Relaxed crystal structures

CuCrO(AsO4) (C2/c), relaxed in r2SCAN+U:
{"group": "C2/c", "cell": {"a": 8.026, "b": 7.472, "c": 7.44, "beta": 126.66}, "sites": [["Cr", "4a", 0, 0, 0], ["Cu", "4c", 0.25, 0.25, 0], ["As", "4e", 0, 0.3787, 0.25], ["O", "4e", 0, 0.8935, 0.25], ["O", "8f", 0.6976, 0.9746, 0.841], ["O", "8f", 0.5196, 0.2442, 0.9489]]}
